Relaxed structures from a DFT study of N on C's site at the Si core of the Lomer edge dislocation in SiC (F-43m)

They can include metastable forms and reference structures, such as a clean host or a free molecule. Learned potentials proposed many of the starting structures, and made any amorphous part.

The defect in the dipole's cell (C279NSi280, charge +1), relaxed in r2SCAN:
560
Lattice="15.3561 -15.482 -1.5404 15.3562 15.482 1.5401 0 0 12.3218" pbc="T T T"
Si 15.303 -13.824 0.001
C 13.913 -12.652 0
C 16.964 -12.728 -0.001
Si 15.746 -9.395 0.001
Si 18.829 -9.443 0.001
Si 12.737 -9.317 0.001
Si 9.73 -9.206 0
C 20.441 -8.367 -0.006
C 14.277 -8.263 0
C 17.316 -8.307 0
C 8.189 -8.192 0
C 11.271 -8.204 0
Si 6.65 -5.162 0.001
Si 9.726 -5.158 0
Si 12.733 -5.067 -0.001
Si 15.733 -4.988 0
Si 18.824 -4.951 0
Si 21.967 -4.882 0
Si 25.119 -4.881 0.001
C 8.186 -4.171 0
C 5.174 -4.062 0.002
C 11.194 -4.05 -0.001
C 14.164 -3.904 0
C 17.218 -3.862 0
C 20.341 -3.794 0
C 26.744 -3.794 0.001
C 23.542 -3.696 0
Si 7.024 -1.056 -0.002
Si 9.33 -1.016 -0.005
Si 4.109 -0.731 0.014
Si 12.205 -0.67 -0.004
Si 1.091 -0.601 0.004
Si 15.258 -0.583 0
Si 18.36 -0.517 0
Si 28.716 -0.522 0.001
Si 21.552 -0.365 0
Si 25.53 -0.367 0
C 15.063 -14.909 1.54
Si 14.071 -11.564 1.541
Si 17.12 -11.632 1.541
C 18.761 -10.564 1.54
C 15.664 -10.49 1.54
C 12.677 -10.373 1.54
Si 8.19 -7.182 1.541
Si 11.272 -7.184 1.54
Si 14.286 -7.193 1.54
Si 17.326 -7.193 1.54
Si 20.44 -7.21 1.539
Si 23.545 -7.21 1.541
C 6.642 -6.173 1.541
C 9.735 -6.171 1.54
C 12.777 -6.114 1.54
C 15.789 -6.082 1.54
C 18.871 -6.081 1.539
C 21.99 -6.041 1.54
Si 8.188 -3.168 1.539
Si 5.246 -3.026 1.544
Si 11.122 -3.007 1.537
Si 14.043 -2.819 1.539
Si 17.1 -2.76 1.54
Si 20.258 -2.668 1.54
Si 26.824 -2.67 1.541
Si 23.541 -2.539 1.54
C 6.763 -2.048 1.541
C 9.6 -2.031 1.532
C 12.443 -1.75 1.537
C 15.468 -1.67 1.54
C 18.562 -1.613 1.54
C 28.52 -1.616 1.541
C 21.773 -1.482 1.54
C 25.312 -1.483 1.541
Si 6.223 1.439 1.54
Si 10.154 1.444 1.54
Si 3.032 1.591 1.544
Si 13.339 1.6 1.541
Si 16.425 1.661 1.54
Si 19.443 1.757 1.54
Si 27.644 1.757 1.54
Si 22.256 2.085 1.54
Si 24.832 2.085 1.54
C 8.21 2.405 1.499
C 4.774 2.651 1.538
C 11.607 2.661 1.54
C 14.771 2.759 1.54
C 17.821 2.83 1.54
C 20.703 3.049 1.54
C 26.386 3.049 1.54
C 23.545 3.322 1.54
Si 6.638 5.934 1.535
Si 9.77 5.958 1.546
Si 12.914 6.045 1.544
Si 15.99 6.086 1.541
Si 18.998 6.163 1.541
Si 22.005 6.275 1.541
C 8.194 7.106 1.539
C 11.309 7.135 1.544
C 14.424 7.18 1.542
C 17.459 7.219 1.541
C 20.464 7.277 1.541
Si 18.992 10.404 1.542
Si 12.906 10.531 1.542
Si 15.992 10.486 1.542
C 14.51 11.617 1.542
C 17.559 11.567 1.543
C 3.913 -1.778 1.552
Si 15.309 -13.822 3.081
C 13.915 -12.653 3.081
C 16.967 -12.727 3.081
Si 15.746 -9.396 3.081
Si 18.828 -9.444 3.081
Si 12.737 -9.317 3.081
Si 9.73 -9.206 3.081
C 20.435 -8.361 3.08
C 14.276 -8.263 3.081
C 17.315 -8.307 3.081
C 8.189 -8.192 3.081
C 11.271 -8.204 3.081
Si 6.652 -5.16 3.081
Si 9.727 -5.156 3.08
Si 12.734 -5.066 3.08
Si 15.733 -4.988 3.08
Si 18.825 -4.953 3.08
Si 21.967 -4.883 3.081
Si 25.119 -4.881 3.081
C 8.188 -4.168 3.079
C 5.177 -4.06 3.083
C 11.195 -4.049 3.078
C 14.165 -3.903 3.08
C 17.218 -3.863 3.08
C 20.341 -3.794 3.08
C 26.745 -3.794 3.081
C 23.543 -3.696 3.081
Si 7.039 -1.039 3.08
Si 9.339 -1.031 3.08
Si 4.171 -0.682 3.083
Si 12.204 -0.673 3.08
Si 1.116 -0.589 3.082
Si 15.256 -0.583 3.081
Si 18.36 -0.517 3.081
Si 28.725 -0.519 3.081
Si 21.552 -0.365 3.081
Si 25.533 -0.366 3.081
C 5.899 0.379 3.076
C 10.481 0.383 3.078
C 2.795 0.51 3.081
C 13.582 0.517 3.08
C 16.669 0.576 3.081
C 19.764 0.672 3.081
C 27.324 0.672 3.08
C 22.726 1.068 3.08
C 24.362 1.068 3.081
Si 8.195 3.581 3.071
Si 4.907 3.761 3.083
Si 11.477 3.764 3.082
Si 14.615 3.851 3.081
Si 17.663 3.918 3.081
Si 20.612 4.1 3.081
Si 26.478 4.1 3.081
Si 23.545 4.287 3.081
C 6.601 4.775 3.076
C 9.784 4.783 3.078
C 12.977 4.924 3.081
C 16.072 4.994 3.081
C 19.057 5.109 3.081
C 22.016 5.271 3.081
C 25.075 5.271 3.081
Si 11.299 8.28 3.083
Si 14.407 8.289 3.082
Si 17.445 8.284 3.082
Si 20.461 8.295 3.081
C 9.743 9.443 3.081
C 12.864 9.407 3.082
C 15.943 9.397 3.083
C 18.954 9.363 3.082
Si 17.673 12.644 3.086
Si 14.623 12.716 3.083
C 16.255 13.802 3.084
C 15.063 -14.909 4.621
Si 14.071 -11.564 4.62
Si 17.12 -11.632 4.62
C 18.761 -10.564 4.622
C 15.664 -10.49 4.621
C 12.677 -10.373 4.621
Si 8.19 -7.181 4.621
Si 11.273 -7.183 4.621
Si 14.286 -7.193 4.621
Si 17.326 -7.193 4.621
Si 20.44 -7.21 4.622
Si 23.545 -7.21 4.621
C 6.644 -6.173 4.621
C 9.735 -6.17 4.621
C 12.777 -6.112 4.621
C 15.789 -6.082 4.621
C 18.871 -6.081 4.622
C 21.99 -6.041 4.621
Si 8.189 -3.168 4.621
Si 5.251 -3.018 4.621
Si 11.125 -3.01 4.621
Si 14.044 -2.819 4.621
Si 17.101 -2.76 4.621
Si 20.259 -2.668 4.621
Si 26.827 -2.669 4.62
Si 23.542 -2.539 4.621
C 6.769 -2.044 4.621
C 9.604 -2.04 4.621
C 3.928 -1.761 4.621
C 12.447 -1.754 4.621
C 15.468 -1.67 4.621
C 18.563 -1.613 4.621
C 28.525 -1.614 4.621
C 21.773 -1.482 4.621
C 25.314 -1.482 4.621
Si 6.238 1.438 4.621
Si 10.15 1.439 4.621
Si 3.044 1.596 4.621
Si 13.336 1.599 4.621
Si 16.424 1.662 4.621
Si 19.442 1.757 4.621
Si 27.646 1.757 4.621
Si 22.256 2.085 4.621
Si 24.833 2.085 4.621
C 8.192 2.408 4.621
C 4.78 2.652 4.621
C 11.601 2.658 4.621
C 14.768 2.759 4.621
C 17.819 2.83 4.621
C 20.703 3.048 4.621
C 26.387 3.048 4.621
C 23.545 3.322 4.621
Si 6.626 5.942 4.621
Si 9.757 5.945 4.621
Si 12.908 6.041 4.621
Si 15.987 6.085 4.621
Si 18.997 6.163 4.621
Si 22.005 6.275 4.621
C 8.189 7.106 4.621
C 11.301 7.128 4.621
C 14.42 7.177 4.621
C 17.457 7.217 4.621
C 20.464 7.276 4.621
Si 18.995 10.406 4.622
Si 12.908 10.532 4.621
Si 15.995 10.488 4.623
C 14.513 11.618 4.622
C 17.563 11.569 4.625
Si 15.303 -13.824 6.16
C 13.913 -12.652 6.161
C 16.964 -12.728 6.162
Si 15.746 -9.395 6.16
Si 18.829 -9.443 6.16
Si 12.737 -9.317 6.161
Si 9.73 -9.206 6.161
C 20.441 -8.367 6.167
C 14.276 -8.262 6.161
C 17.316 -8.307 6.161
C 8.19 -8.192 6.161
C 11.271 -8.204 6.161
Si 6.652 -5.16 6.161
Si 9.727 -5.156 6.162
Si 12.734 -5.067 6.162
Si 15.733 -4.988 6.161
Si 18.824 -4.951 6.161
Si 21.967 -4.882 6.161
Si 25.12 -4.881 6.16
C 8.188 -4.168 6.162
C 5.177 -4.06 6.159
C 11.195 -4.049 6.163
C 14.165 -3.903 6.162
C 17.218 -3.862 6.161
C 20.342 -3.794 6.161
C 26.745 -3.794 6.16
C 23.543 -3.696 6.161
Si 7.039 -1.039 6.161
Si 9.339 -1.031 6.162
Si 4.171 -0.682 6.158
Si 12.204 -0.673 6.161
Si 1.116 -0.589 6.16
Si 15.256 -0.583 6.161
Si 18.36 -0.517 6.161
Si 28.725 -0.519 6.161
Si 21.552 -0.365 6.161
Si 25.533 -0.366 6.161
C 5.899 0.379 6.165
C 10.481 0.383 6.163
C 2.795 0.51 6.161
C 13.582 0.517 6.161
C 16.669 0.576 6.161
C 19.765 0.672 6.161
C 27.324 0.671 6.161
C 22.726 1.068 6.161
C 24.362 1.068 6.161
Si 8.195 3.581 6.171
Si 4.906 3.761 6.159
Si 11.477 3.764 6.16
Si 14.615 3.851 6.16
Si 17.663 3.918 6.161
Si 20.612 4.1 6.161
Si 26.478 4.1 6.161
Si 23.545 4.287 6.161
C 6.601 4.775 6.165
C 9.784 4.783 6.163
C 12.977 4.923 6.161
C 16.072 4.993 6.161
C 19.057 5.109 6.161
C 22.016 5.27 6.161
C 25.075 5.271 6.161
Si 11.299 8.28 6.159
Si 14.408 8.288 6.16
Si 17.446 8.284 6.161
Si 20.462 8.295 6.161
C 9.743 9.443 6.161
C 12.865 9.406 6.16
C 15.943 9.397 6.16
C 18.955 9.362 6.161
Si 14.629 12.719 6.161
Si 17.685 12.655 6.161
C 16.263 13.808 6.161
C 15.049 -14.912 7.701
Si 14.069 -11.564 7.7
Si 17.116 -11.631 7.697
C 18.765 -10.564 7.702
C 15.663 -10.489 7.701
C 12.676 -10.372 7.701
Si 8.19 -7.182 7.701
Si 11.273 -7.184 7.701
Si 14.287 -7.193 7.701
Si 17.327 -7.193 7.701
Si 20.44 -7.208 7.702
Si 23.548 -7.207 7.701
C 6.643 -6.173 7.701
C 9.735 -6.171 7.701
C 12.777 -6.114 7.702
C 15.789 -6.082 7.701
C 18.871 -6.08 7.702
C 21.991 -6.04 7.701
Si 8.188 -3.168 7.703
Si 5.246 -3.026 7.698
Si 11.122 -3.007 7.704
Si 14.043 -2.819 7.702
Si 17.1 -2.76 7.701
Si 20.258 -2.668 7.701
Si 26.824 -2.67 7.7
Si 23.541 -2.539 7.701
C 6.763 -2.048 7.701
C 9.6 -2.031 7.709
C 3.913 -1.778 7.689
C 12.443 -1.75 7.704
C 15.467 -1.67 7.701
C 18.562 -1.613 7.701
C 28.52 -1.616 7.7
C 21.773 -1.482 7.701
C 25.312 -1.483 7.701
Si 6.223 1.439 7.702
Si 10.154 1.443 7.701
Si 3.032 1.591 7.698
Si 13.339 1.6 7.7
Si 16.425 1.661 7.701
Si 19.443 1.757 7.701
Si 27.644 1.757 7.701
Si 22.256 2.085 7.701
Si 24.832 2.085 7.701
C 8.21 2.405 7.743
C 4.774 2.651 7.704
C 11.607 2.661 7.702
C 14.771 2.759 7.701
C 17.821 2.83 7.701
C 20.703 3.048 7.701
C 26.386 3.049 7.701
C 23.545 3.322 7.701
Si 6.638 5.934 7.707
Si 9.77 5.958 7.696
Si 12.914 6.045 7.698
Si 15.99 6.086 7.7
Si 18.998 6.163 7.701
Si 22.006 6.275 7.701
C 8.194 7.106 7.703
C 11.309 7.135 7.698
C 14.424 7.18 7.699
C 17.459 7.218 7.7
C 20.464 7.276 7.701
Si 18.996 10.406 7.699
Si 12.908 10.532 7.7
Si 15.995 10.488 7.699
C 14.513 11.618 7.7
C 17.563 11.569 7.697
Si 15.283 -13.829 9.241
C 13.903 -12.651 9.241
C 16.936 -12.722 9.241
Si 15.747 -9.395 9.241
Si 18.832 -9.442 9.241
Si 12.737 -9.317 9.241
Si 9.73 -9.206 9.241
C 20.441 -8.362 9.241
C 14.277 -8.263 9.241
C 17.317 -8.307 9.241
C 8.189 -8.192 9.241
C 11.271 -8.204 9.241
Si 6.65 -5.162 9.241
Si 9.726 -5.158 9.242
Si 12.733 -5.067 9.242
Si 15.733 -4.988 9.242
Si 18.824 -4.951 9.241
Si 21.967 -4.881 9.241
Si 25.12 -4.881 9.241
C 8.186 -4.171 9.242
C 5.174 -4.062 9.24
C 11.194 -4.05 9.243
C 14.164 -3.904 9.242
C 17.218 -3.862 9.241
C 20.341 -3.794 9.241
C 26.744 -3.794 9.241
C 23.543 -3.696 9.241
Si 7.024 -1.056 9.244
Si 9.33 -1.016 9.247
Si 4.109 -0.731 9.228
Si 12.204 -0.67 9.246
Si 1.091 -0.601 9.238
Si 15.258 -0.583 9.241
Si 18.36 -0.517 9.241
Si 28.716 -0.522 9.241
Si 21.552 -0.365 9.241
Si 25.53 -0.367 9.241
C 5.835 0.335 9.22
C 2.766 0.496 9.236
C 13.583 0.52 9.242
C 16.67 0.576 9.242
C 19.765 0.672 9.241
C 27.318 0.671 9.241
C 22.725 1.068 9.241
C 24.36 1.068 9.241
Si 4.907 3.762 9.229
Si 11.502 3.776 9.236
Si 14.624 3.853 9.241
Si 17.666 3.918 9.241
Si 20.613 4.1 9.241
Si 26.477 4.101 9.241
Si 23.545 4.287 9.241
C 9.813 4.807 9.234
C 12.992 4.932 9.239
C 16.077 4.996 9.241
C 19.06 5.11 9.241
C 22.016 5.271 9.241
C 25.075 5.271 9.241
Si 11.302 8.283 9.239
Si 14.409 8.289 9.24
Si 17.446 8.284 9.24
Si 20.462 8.295 9.241
C 9.745 9.445 9.241
C 12.866 9.407 9.24
C 15.944 9.398 9.24
C 18.954 9.363 9.24
Si 17.673 12.644 9.236
Si 14.623 12.716 9.239
C 16.255 13.802 9.238
C 10.465 0.409 9.255
Si 8.281 3.592 9.265
C 6.627 4.748 9.266
C 15.049 -14.912 10.782
Si 14.069 -11.564 10.782
Si 17.116 -11.631 10.786
C 18.765 -10.564 10.781
C 15.663 -10.489 10.782
C 12.676 -10.372 10.782
Si 8.189 -7.182 10.782
Si 11.273 -7.184 10.782
Si 14.287 -7.194 10.782
Si 17.327 -7.193 10.782
Si 20.44 -7.208 10.781
Si 23.548 -7.207 10.782
C 6.642 -6.173 10.782
C 9.734 -6.172 10.782
C 12.777 -6.114 10.782
C 15.789 -6.082 10.782
C 18.871 -6.08 10.781
C 21.991 -6.04 10.781
Si 8.186 -3.173 10.782
Si 5.24 -3.032 10.782
Si 11.119 -3.007 10.782
Si 14.043 -2.82 10.782
Si 17.1 -2.76 10.782
Si 20.258 -2.668 10.782
Si 26.822 -2.671 10.782
Si 23.541 -2.539 10.782
C 6.757 -2.055 10.782
C 9.594 -2.032 10.782
C 3.905 -1.782 10.782
C 12.443 -1.752 10.782
C 15.467 -1.67 10.782
C 18.562 -1.613 10.782
C 28.517 -1.617 10.782
C 21.772 -1.482 10.782
C 25.31 -1.483 10.782
Si 5.812 1.252 10.782
Si 10.211 1.502 10.782
Si 2.948 1.559 10.782
Si 13.357 1.605 10.782
Si 16.431 1.662 10.782
Si 19.445 1.758 10.782
Si 27.638 1.756 10.782
Si 22.256 2.085 10.782
Si 24.83 2.085 10.782
N 8.551 2.575 10.782
C 4.708 2.667 10.782
C 11.654 2.677 10.782
C 14.785 2.761 10.782
C 17.825 2.83 10.782
C 20.704 3.049 10.782
C 26.383 3.049 10.782
C 23.544 3.322 10.782
Si 6.636 5.942 10.782
Si 9.776 5.963 10.782
Si 12.918 6.046 10.782
Si 15.992 6.086 10.782
Si 18.999 6.163 10.782
Si 22.005 6.275 10.782
C 8.197 7.108 10.782
C 11.312 7.137 10.782
C 14.426 7.181 10.781
C 17.46 7.219 10.781
C 20.464 7.277 10.781
Si 18.993 10.404 10.78
Si 12.907 10.531 10.781
Si 15.992 10.486 10.78
C 14.51 11.617 10.781
C 17.559 11.567 10.779
C 5.836 0.335 12.343
C 10.465 0.409 12.309
C 2.766 0.496 12.327
C 13.583 0.52 12.321
C 16.67 0.576 12.322
C 19.765 0.672 12.322
C 27.318 0.671 12.322
C 22.725 1.068 12.322
C 24.36 1.068 12.322
Si 8.281 3.592 12.298
Si 4.907 3.762 12.335
Si 11.503 3.776 12.328
Si 14.624 3.853 12.323
Si 17.666 3.918 12.322
Si 20.613 4.1 12.322
Si 26.477 4.101 12.322
Si 23.545 4.288 12.322
C 6.628 4.748 12.298
C 9.814 4.807 12.33
C 12.992 4.932 12.325
C 16.077 4.996 12.322
C 19.059 5.11 12.322
C 22.016 5.271 12.322
C 25.075 5.271 12.322
Si 11.302 8.283 12.324
Si 14.408 8.289 12.323
Si 17.445 8.284 12.322
Si 20.461 8.295 12.322
C 9.744 9.445 12.322
C 12.866 9.407 12.323
C 15.943 9.398 12.322
C 18.954 9.363 12.322
Si 17.666 12.638 12.322
Si 14.619 12.714 12.322
C 16.25 13.8 12.322
